Relaxed crystal structures

V2FeGe (Ama2), relaxed in r2SCAN:
{"group": "Ama2", "cell": {"a": 4.634, "b": 6.624, "c": 6.631}, "sites": [["V", "4a", 0, 0, 0], ["V", "4b", 0.25, 0.1194, 0.3711], ["Fe", "4b", 0.25, 0.3725, 0.1153], ["Ge", "4b", 0.25, 0.2452, 0.7449]]}

V2FeGe (P42/mmc), relaxed in r2SCAN:
{"group": "P4_2/mmc", "cell": {"a": 4.658, "c": 4.734}, "sites": [["Fe", "2e", 0, 0, 0.25], ["Ge", "2c", 0, 0.5, 0], ["V", "4k", 0.2531, 0.5, 0.5]]}
